Relaxed structures: amorphous As39Sb17Ga13S31

A learned potential made each cell by melting and quenching, and DFT then relaxed it at 0 K.

A cell of the glass, with its volume free (As38Ga13S30Sb17), relaxed in r2SCAN+rVV10:
98
Lattice="13.5835 0 0 0 13.5835 0 0 0 13.5835" pbc="T T T"
Sb 3.725 7.927 0.132
S 12.206 8.086 0.553
Sb 12.364 4.442 0.693
As 11.599 1.83 0.771
Sb 2.683 3.984 0.797
Ga 0.433 9.217 1.223
S 7.641 11.251 1.273
Ga 8.379 13.425 1.318
S 6.603 1.359 1.433
Sb 10.842 11.16 1.507
S 3.296 13.045 1.456
Ga 7.192 3.674 1.826
S 8.871 7.089 1.824
S 13.456 11.307 1.986
S 1.603 7.748 2.481
Ga 11.027 7.798 2.477
Ga 4.93 0.449 2.646
S 5.435 4.898 2.588
As 10.39 0.004 2.692
S 9.101 3.453 3.001
S 5.544 8.727 2.987
Sb 0.95 4.186 3.329
Ga 6.815 10.709 3.308
S 10.608 9.792 3.481
Ga 9.262 5.624 3.611
Sb 1.598 1.344 4.016
S 11.44 6.193 4.007
S 4.023 1.862 4.242
Sb 3.223 8.505 4.164
Ga 0.309 10.966 4.235
S 5.634 12.49 4.254
As 2.715 11.178 4.396
Ga 4.536 4.198 4.534
S 2.53 5.249 4.809
As 9.468 12.707 4.844
Ga 6.833 8.089 4.923
As 7.339 0.282 5.066
S 7.794 10.084 5.243
S 12.686 12.601 5.213
S 7.829 6.155 5.279
S 13.212 8.972 5.328
As 10.39 1.282 5.794
As 8.367 2.717 6.289
S 1.408 1.66 6.438
S 5.158 8.025 6.542
Sb 11.08 9.754 6.601
S 5.348 4.07 6.659
As 2.414 11.02 6.822
As 12.332 3.588 6.872
Sb 1.495 8.477 6.935
As 10.008 4.45 6.951
As 10.995 7.048 7.152
As 13.233 5.95 7.275
Sb 0.132 13.294 7.364
As 7.253 13.102 7.465
Ga 5.117 6.056 7.698
Sb 4.834 10.34 7.899
As 9.49 12.1 7.876
As 10.924 0.553 8.131
As 4.478 1.188 8.242
As 8.169 1.603 8.49
As 12.406 10.744 8.693
S 7.87 9.469 8.817
As 3.206 6.436 9.221
S 6.872 5.861 9.344
As 0.131 8.809 9.273
As 12.191 3.264 9.376
As 9.9 4.251 9.402
As 6.108 2.456 9.53
As 10.365 6.708 9.459
As 4.012 12.673 9.454
As 0.141 5.176 9.585
Sb 2.655 2.405 9.814
As 3.534 8.845 9.806
As 1.701 13.458 9.952
Ga 8.149 7.636 10.095
Sb 8.666 11.302 10.324
As 11.099 10.163 10.714
Sb 1.324 10.681 10.879
Sb 5.021 5.773 11.129
Sb 12.374 6.903 11.173
As 12.634 0.236 11.306
As 5.253 8.469 11.526
Sb 5.532 12.369 11.641
As 6.276 1.369 11.709
As 10.545 1.52 12.12
As 3.953 2.039 12.196
As 12.545 11.513 12.217
S 8.348 7.982 12.288
S 10.857 5.096 12.385
As 0.657 3.338 12.663
S 9.152 13.438 12.67
As 3.223 13.274 12.793
S 2.383 6.02 12.891
S 7.517 4.261 13.22
S 2.063 9.714 13.19
As 0.187 1.028 13.408
Ga 8.852 6.055 13.354

A cell of the glass, with its volume free (As40Ga13S32Sb17), relaxed in r2SCAN+rVV10:
102
Lattice="13.791 0 0 0 13.791 0 0 0 13.791" pbc="T T T"
Sb 10.639 3.275 0.032
Ga 10.614 9.571 0.095
Ga 8.825 6.643 0.31
Sb 4.593 13.31 0.403
Sb 6.525 1.719 0.548
S 10.895 0.221 0.643
As 0.254 5.57 0.626
S 12.504 10.5 1.266
S 8.301 4.661 1.48
S 9.526 8.327 1.642
As 6.556 11.974 1.697
S 5.028 3.163 2.021
Ga 11.773 12.515 2.073
As 12.161 3.77 2.237
As 7.896 0.196 2.347
S 3.182 0.533 2.263
S 2.437 10.685 2.467
Sb 1.899 6.139 2.688
Ga 6.477 4.75 2.911
S 0.286 7.891 2.936
S 5.656 6.849 3.034
S 13.547 13.459 3.241
As 11.284 5.845 3.316
Ga 1.988 12.672 3.355
S 10.805 2.356 3.508
Ga 9.388 4.306 3.609
S 10.37 11.802 3.732
Ga 4.722 1.607 3.764
As 5.253 12.126 3.815
Sb 11.253 9.535 4.036
Ga 1.415 9.467 4.091
Sb 1.374 2.349 4.337
As 6.619 0.299 4.542
S 7.487 3.881 4.761
As 0.821 4.877 4.89
As 6.117 10.088 4.893
Sb 4.607 6.315 5.182
S 3.552 2.648 5.415
S 13.413 10.225 5.372
As 12.279 5.352 5.518
Ga 11.726 2.94 5.64
As 8.555 6.907 5.607
S 2.022 12.815 5.613
As 3.033 8.468 5.745
Sb 13.351 12.831 5.722
As 8.14 11.126 5.834
S 13.687 1.814 6.237
As 9.567 9.127 6.223
As 4.408 10.414 6.713
S 10.1 1.919 6.815
As 6.438 7.427 6.809
As 1.98 5.225 7.108
As 1.32 7.556 7.208
Sb 5.159 13.369 7.252
As 9.873 5.88 7.481
As 9.058 3.477 8.043
As 7.083 11.536 8.001
S 11.242 11.324 8.077
Sb 11.725 8.915 8.205
As 13.696 4.372 8.306
As 6.463 5.486 8.33
As 2.704 1.419 8.545
As 6.523 1.39 8.697
As 5.711 9.61 8.654
As 4.621 2.971 8.935
S 0.69 12.603 8.858
As 1.993 10.78 9.038
As 8.44 6.703 9.307
As 8.729 12.47 9.584
As 0.814 2.529 9.739
S 10.44 3.434 9.814
As 0.333 9.162 9.761
Ga 12.417 12.161 9.834
S 13.228 5.874 9.913
S 5.042 6.337 9.857
As 4.676 12.415 9.998
As 10.233 8.443 10.402
Sb 1.656 6.881 10.54
S 11.445 0.132 10.735
As 2.943 0.308 10.716
Ga 9.154 4.964 10.897
Sb 6.785 13.756 10.985
Sb 8.319 10.246 11.118
As 2.116 3.948 11.295
S 3.93 8.948 11.373
As 3.043 11.02 11.382
Sb 4.344 2.483 11.525
As 13.016 10.421 11.497
S 7.294 3.957 11.706
Ga 6.093 5.859 11.874
As 11.895 8.378 12.161
S 12.724 2.725 12.497
Ga 12.417 0.306 12.759
S 10.509 5.611 12.77
S 7.275 7.583 12.785
S 9.423 11.287 12.998
As 1.087 7.551 13.197
S 4.258 5.645 13.275
S 0.682 13.413 13.472
Sb 1.136 3.166 13.641
Sb 0.842 10.926 13.55
Sb 3.739 7.961 13.755

A cell of the glass, with its volume free (As38Ga13S30Sb17), relaxed in r2SCAN+rVV10:
98
Lattice="13.5594 0 0 0 13.5594 0 0 0 13.5594" pbc="T T T"
S 13.389 10.268 0.032
S 9.87 11.061 0.002
Ga 5.508 1.374 0.148
Sb 6.295 10.8 0.281
S 7.323 2.758 0.442
Sb 10.522 8.764 0.508
S 2.142 5.935 0.727
S 3.929 10.524 0.912
Ga 3.159 12.612 1.435
S 0.716 2.41 1.459
Sb 7.765 8.501 1.567
As 10.183 5.024 1.735
As 12.171 0.103 1.843
S 4.676 0.593 2.094
S 8.32 13.271 2.076
Ga 1.921 4.195 2.156
Sb 7.444 5.69 2.293
As 12.853 6.503 2.295
Sb 10.288 11.833 2.32
As 1.016 8.475 2.395
As 10.205 2.945 3.043
As 4.292 3.961 2.988
As 4.5 6.362 3.038
S 1.733 12.234 3.296
S 0.288 4.995 3.613
As 7.797 2.867 3.778
Sb 6.759 12.337 3.791
As 12.931 9.415 4.044
As 4.016 9.614 4.036
As 13.191 12.994 3.96
As 11.341 7.479 4.057
Sb 8.118 9.626 4.224
As 2.453 7.758 4.298
As 13.415 1.826 4.74
As 8.152 6.401 4.843
As 10.312 0.235 4.976
As 5.723 6.636 5.209
Ga 2.899 11.434 5.243
As 4.212 3.246 5.346
As 10.706 3.966 5.274
Sb 7.798 0.842 5.611
As 5.787 9.055 5.688
S 4.501 12.919 5.818
As 8.288 4.104 5.883
As 0.647 8.548 5.979
As 1.797 1.462 6.132
Sb 12.63 6.262 6.142
As 2.663 4.904 6.3
As 11.517 1.898 6.412
As 10.677 11.882 6.549
S 1.212 11.19 6.721
As 8.299 11.249 6.796
As 5.04 4.962 6.95
As 1.362 3.286 7.712
Ga 1.157 13.239 7.741
Ga 4.77 13.088 8.059
As 11.137 9.227 8.182
As 9.312 13.036 8.23
S 5.977 1.397 8.32
As 11.121 6.755 8.315
As 8.652 9.303 8.333
Sb 4.061 9.667 8.341
S 12.723 13.32 8.73
S 1.374 7.802 8.791
S 5.867 11.3 8.943
S 5.121 7.575 9.047
S 2.836 13.388 9.32
Sb 13.394 5.972 9.604
Sb 3.078 2.458 9.692
Sb 9.336 3.742 9.704
S 11.75 3.337 9.881
Ga 3.163 7.17 10.097
Sb 8.842 11.249 10.186
Ga 12.668 1.274 10.38
Ga 6.546 1.56 10.512
S 6.206 3.787 10.479
As 11.323 10.256 10.459
S 8.925 1.453 10.77
S 2.745 5.091 10.77
S 0.985 2.412 11.133
Sb 3.972 10.543 11.153
Sb 0.539 9.509 11.32
As 10.533 8.113 11.436
S 6.099 9.461 11.825
As 9.319 5.224 11.914
As 12.816 7.22 11.939
S 2.793 8.438 12.042
S 5.804 13.54 11.967
S 11.758 0.061 12.066
Ga 7.032 4.486 12.437
S 3.855 2.784 12.9
Ga 3.686 5.127 12.867
S 1.938 13.089 13.073
Sb 9.515 1.464 13.225
Ga 1.809 1.818 13.207
As 10.839 3.863 13.191
S 5.684 6.116 13.209
Ga 13.246 12.546 13.526

A cell of the glass, with its volume free (As40Ga13S32Sb17), relaxed in r2SCAN+rVV10:
102
Lattice="13.7446 0 0 0 13.7446 0 0 0 13.7446" pbc="T T T"
Ga 5.833 4.117 0.153
Sb 3.5 12.257 0.162
Sb 11.177 2.097 0.461
As 13.033 0.181 0.618
Sb 10.131 11.284 0.748
S 9.116 7.249 0.866
Sb 0.867 9.405 1.044
Sb 6.06 9.884 0.982
S 5.387 2.141 1.171
S 5.783 12.353 1.152
Sb 11.424 6.49 1.611
S 5.811 5.742 1.867
As 1.205 0.872 2.124
As 0.509 3.24 2.259
As 2.512 11.117 2.343
As 11.361 13.196 2.263
As 7.154 2.429 2.616
Ga 7.9 6.385 2.643
S 8.653 11.019 2.69
As 4.087 9.308 2.784
As 0.635 6.517 2.904
As 10.574 1.642 3.121
S 11.475 8.409 3.123
As 2.247 4.663 3.342
Sb 13.039 11.639 3.547
S 9.309 4.894 3.561
Sb 5.339 4.004 3.842
Ga 9.409 9.18 3.802
As 6.959 0.383 3.986
As 4.466 0.323 4.052
S 7.577 7.956 4.213
As 0.631 0.04 4.385
As 1.048 8.274 4.67
As 5.333 10.283 4.699
Sb 12.928 5.199 4.924
Sb 12.362 1.648 5.097
As 3.215 7.247 5.294
As 3.93 12.14 5.497
As 1.478 3.992 5.608
Ga 8.371 5.045 5.609
As 4.276 2.123 5.757
S 6.138 5.276 5.757
Ga 11.778 11.449 5.874
S 10.253 9.643 5.973
S 9.049 2.923 6.279
As 13.092 7.464 6.284
As 10.743 13.646 6.326
S 7.492 11.836 6.426
Sb 6.778 1.365 6.529
As 4.416 8.938 6.634
As 2.671 5.61 7.047
S 13.302 10.492 7.273
As 1.203 11.999 7.28
As 5.568 12.638 7.327
S 9.541 6.178 7.379
S 12.321 3.98 7.494
Ga 8.768 10.378 7.534
Ga 10.092 3.972 8.012
As 3.324 1.057 8.071
As 0.855 6.887 8.1
As 2.672 10.082 8.101
As 0.945 1.742 8.153
S 11.591 0.517 8.347
S 7.554 9.026 9.03
As 13.107 5.246 9.205
S 10.088 11.345 9.162
Ga 8.414 6.892 9.258
Sb 9.439 0.101 9.502
S 6.646 5.429 9.493
Sb 4.651 11.147 9.539
Sb 0.419 13.155 9.629
Sb 4.194 3.04 9.739
As 1.096 3.585 9.874
S 6.371 1.852 10.035
S 12.35 8.906 10.009
S 9.793 3.096 10.061
S 3.585 7.465 10.097
As 3.079 13.305 10.134
Ga 7.641 3.614 10.583
Ga 8.572 10.478 10.653
Sb 0.758 9.797 10.765
S 9.902 6.408 10.97
As 13.305 2.209 11.199
Ga 5.195 6.309 11.195
S 7.16 12.078 11.418
As 1.806 7.387 11.532
S 10.482 13.57 11.692
As 3.653 1.367 11.77
Ga 11.184 8.246 11.783
S 4.263 4.588 12.355
S 6.542 7.642 12.365
S 9.417 9.509 12.46
Ga 8.317 6.33 12.657
As 4.243 9.984 12.715
As 1.388 1.578 12.765
As 12.6 3.982 12.838
S 7.938 4.059 12.892
S 0.338 10.944 12.91
Sb 8.436 13.31 13.143
S 12.561 7.47 13.385
As 2.93 8.121 13.618
As 1.173 3.906 13.716

A cell of the glass, with its volume free (As38Ga13S30Sb17), relaxed in r2SCAN+rVV10:
98
Lattice="13.6327 0 0 0 13.6327 0 0 0 13.6327" pbc="T T T"
S 10.949 2.695 0.09
Ga 8.725 2.009 0.452
S 12.483 12.694 0.554
S 5.746 6.235 0.686
S 0.687 9.389 0.663
S 9.538 5.946 0.932
Ga 2.635 0.471 0.998
S 4.991 0.763 1.022
Sb 5.224 3.467 1.039
Ga 3.684 7.193 0.989
Ga 11.526 4.835 1.064
Ga 2.767 10.428 1.067
Sb 7.148 10.112 1.174
S 1.483 2.363 1.407
Ga 0.473 7.084 1.439
S 9.365 11.275 1.731
As 10.672 9.392 1.857
S 4.272 9.113 2.082
Sb 12.94 10.892 2.201
S 2.133 12.269 2.168
S 2.298 6.056 2.369
S 8.487 1.14 2.526
Ga 6.269 0.341 2.93
Ga 13.607 2.119 3.066
S 12.003 3.901 3.143
S 12.618 7.445 3.145
Sb 9.126 6.381 3.288
S 7.291 4.724 3.379
As 7.264 8.398 3.379
S 12.299 0.296 3.489
S 5.958 11.808 3.478
Ga 7.979 2.758 4.22
As 4.496 6.841 4.435
Sb 13.429 5.57 4.488
Sb 3.253 2.07 4.738
S 8.704 9.472 4.689
S 6.128 1.554 4.848
S 0.852 2.662 5.104
As 2.937 10.022 5.13
As 0.45 10.125 5.122
Ga 7.375 11.26 5.174
S 9.067 12.913 5.323
As 4.225 4.569 5.441
Sb 1.138 12.711 5.394
As 12.357 0.309 5.749
As 11.075 11.819 5.662
As 2.596 7.649 5.8
S 9.519 2.723 5.893
As 11.302 5.969 6.05
As 6.004 7.322 6.442
As 6.412 4.918 6.581
As 11.45 8.322 6.793
As 2.451 4.52 7.128
S 6.313 10.787 7.117
Sb 8.546 0.915 7.187
As 2.749 11.398 7.211
As 4.949 12.568 7.254
As 0.114 9.029 7.414
As 3.074 2.124 7.477
As 11.655 4.429 7.884
As 3.986 7.776 7.873
As 10.751 11.417 8.081
As 5.468 2.282 8.185
As 13.2 11.255 8.371
As 9.642 5.542 8.845
Sb 13.359 1.358 8.875
As 5.76 4.616 8.886
As 3.505 5.609 9.018
As 10.542 7.846 9.03
Sb 10.627 0.258 9.145
As 13.447 5.239 9.327
As 5.383 12.677 9.791
S 2.255 10.18 10.161
As 5.388 1.394 10.477
As 12.315 7.011 10.614
S 5.431 7.952 10.738
As 3.052 2.138 10.789
As 13.288 3.282 10.832
As 8.189 10.382 10.961
Sb 13.345 10.658 10.966
Ga 3.389 11.995 11.037
As 10.219 5.782 11.248
Sb 10.669 3.189 11.27
Sb 13.311 13.601 11.419
Ga 3.551 8.869 11.6
As 10.536 10.66 11.681
Sb 5.937 5.753 11.858
As 2.253 0.249 12.118
Sb 3.388 4.208 12.516
Sb 6.86 12.236 12.463
S 8.898 0.156 12.618
S 2.423 7.345 12.725
Sb 8.16 8.318 12.717
S 4.194 10.757 12.853
S 7.118 3.196 13.102
As 10.782 8.672 13.114
S 13.212 5.675 13.516
Ga 10.395 12.23 13.486

A cell of the glass, with its volume free (As40Ga13S32Sb17), relaxed in r2SCAN+rVV10:
102
Lattice="13.7718 0 0 0 13.7718 0 0 0 13.7718" pbc="T T T"
As 7.226 9.133 0.033
Ga 13.39 9.637 0.099
S 11.124 10.213 0.078
As 8.118 1.303 0.383
As 3.769 1.07 0.625
S 2.481 4.271 0.737
S 0.787 11.576 0.659
As 5.228 12.805 0.79
As 7.047 3.479 0.94
As 13.047 6.141 0.879
As 6.204 6.992 0.917
S 11.945 0.421 1.366
Sb 13.174 2.515 1.452
As 10.731 3.534 1.777
Sb 3.781 7.995 1.789
S 13.538 8.155 1.814
As 7.951 10.637 1.859
Sb 10.121 9.015 2.095
As 6.778 0.306 2.225
As 4.78 1.88 2.7
As 11.392 5.71 2.702
As 4.487 11.962 3.045
Sb 2.112 3.917 3.151
Sb 0.554 11.728 3.332
S 11.418 10.643 3.369
As 6.524 9.482 3.493
S 1.599 0.321 3.581
As 2.806 10.361 3.57
S 3.896 5.444 3.817
As 13.136 4.573 4.024
As 3.829 0.213 4.259
As 8.353 8.258 4.638
Sb 8.819 12.57 4.681
S 9.287 4.467 4.96
As 6.782 6.406 5.042
S 1.655 7.851 5.187
S 12.199 0.148 5.43
S 11.667 7.545 5.469
Ga 11.885 9.805 5.456
Sb 6.31 11.27 5.462
Ga 0.557 0.788 5.724
Ga 3.449 6.501 5.781
Sb 11.145 3.192 5.896
S 0.014 10.862 6.048
As 7.887 0.867 6.166
Sb 13.652 6.255 6.179
S 5.329 7.716 6.183
S 1.109 2.924 6.251
S 4.757 2.653 6.491
As 9.872 10.898 6.529
As 8.051 5.14 6.799
As 7.998 9.367 6.833
Ga 1.381 9.296 7.004
S 2.244 13.567 6.983
S 9.585 1.729 7.452
Ga 2.828 2.005 7.497
Ga 11.356 0.148 7.567
S 2.994 5.361 7.733
S 3.322 10.297 7.654
S 11.576 4.883 7.797
Sb 9.882 6.857 7.932
As 6.402 2.637 8.001
Sb 6.356 13.657 8.192
S 0.459 7.985 8.6
As 10.475 11.925 8.618
Ga 2.331 12.077 8.71
S 12.684 1.306 9.016
As 6.09 6.146 9.145
As 3.681 6.85 9.323
S 0.176 11.562 9.351
S 2.717 2.07 9.74
Sb 1.236 3.999 9.8
As 6.768 9.834 9.862
Sb 8.605 13.324 9.957
As 5.624 3.846 10.094
Ga 11.224 4.61 10.113
S 9.32 5.805 10.13
Ga 13.405 9.379 10.19
S 11.195 8.996 10.313
S 3.766 12.54 10.396
Ga 13.152 13.402 10.414
Sb 4.133 10.11 10.466
As 7.821 3.04 10.969
As 7.015 7.6 10.978
As 3.136 5.298 11.218
S 12.82 5.888 11.225
As 11.109 2.569 11.465
Ga 10.299 10.555 11.636
As 7.905 11.274 11.582
S 11.526 12.639 11.854
S 0.7 0.523 12.133
As 6.662 1.179 12.126
S 0.851 9.05 12.078
Sb 13.656 2.918 12.254
As 5.048 7.293 12.52
As 7.973 4.732 12.808
As 11.379 6.548 12.814
As 5.113 2.791 13.174
As 10.377 4.23 13.21
Sb 2.003 6.519 13.42
Sb 4.677 9.833 13.402
Ga 13.059 13.063 13.565
